Relaxed surfaces of Ba2CuZn (Amm2)

Miller indices refer to the conventional cell with roughly a = 4.5 Å, b = 4.5 Å, c = 13.4 Å. A slab's termination, or an adsorbate's site, needn't be the most stable one. Unless it was free, the lattice is the bulk crystal's, which may come from another functional.

A (001) slab (4 Ba, 2 Cu and 2 Zn atoms), relaxed in RPBE with the first 5 atoms held:
8
Lattice="4.4651 0 0 0 4.4843 0 0 0 27.1123" pbc="T T F"
Ba 2.233 0 6.663
Cu 0 2.242 8.034
Zn 2.233 2.242 9.283
Ba 0 0 10.613
Ba 2.233 2.242 13.999
Cu 0 0 15.405
Zn 2.233 0 16.639
Ba 0 2.242 18.018

A (001) slab with N added as an adsorbate (8 Ba, 4 Cu, 1 N and 4 Zn atoms), relaxed in RPBE with the first 10 atoms held:
17
Lattice="4.4651 4.4843 0 -4.4651 4.4843 0 0 0 27.1123" pbc="T T F"
Ba -2.233 4.484 6.663
Ba 2.233 4.484 6.663
Cu 0 2.242 8.034
Cu 0 6.726 8.034
Zn -2.233 2.242 9.283
Zn 2.233 2.242 9.283
Ba 0 0 10.613
Ba 0 4.484 10.613
Ba -2.233 2.242 13.999
Ba 2.233 2.242 13.999
Cu 0.007 4.467 15.312
Cu -0.007 8.951 15.312
Zn 2.233 4.626 16.536
Zn -2.233 4.562 16.592
Ba 0.143 2.28 18.181
N -2.233 5.497 18.249
Ba -0.143 6.764 18.181

A (001) slab with N added as an adsorbate (8 Ba, 4 Cu, 1 N and 4 Zn atoms), relaxed in RPBE with the first 10 atoms held:
17
Lattice="4.4651 4.4843 0 -4.4651 4.4843 0 0 0 27.1123" pbc="T T F"
Ba 0 2.242 6.625
Ba 0 6.726 6.625
Zn -2.233 4.484 8.002
Zn 2.233 4.484 8.002
Cu 0 0 9.26
Cu 0 4.484 9.26
Ba -2.233 2.242 10.613
Ba 2.233 2.242 10.613
Ba 0 0 13.999
Ba 0 4.484 13.999
Zn -2.179 2.271 15.337
Zn 2.179 2.271 15.337
Cu 0 6.937 16.47
Cu 0 2.476 16.601
N 0 3.37 18.202
Ba -2.104 4.642 18.167
Ba 2.104 4.642 18.167

A (001) slab with N added as an adsorbate (8 Ba, 4 Cu, 1 N and 4 Zn atoms), relaxed in RPBE with the first 10 atoms held:
17
Lattice="4.4651 4.4843 0 -4.4651 4.4843 0 0 0 27.1123" pbc="T T F"
Ba -2.233 4.484 6.663
Ba 2.233 4.484 6.663
Cu 0 2.242 8.034
Cu 0 6.726 8.034
Zn -2.233 2.242 9.283
Zn 2.233 2.242 9.283
Ba 0 0 10.613
Ba 0 4.484 10.613
Ba -2.233 2.242 13.999
Ba 2.233 2.242 13.999
Cu 0 0 15.154
Cu 0 4.484 15.154
Zn -2.233 4.292 16.5
Zn 2.233 4.677 16.5
N -2.233 2.242 16.77
Ba 0.016 2.242 17.821
Ba -0.016 6.726 17.821
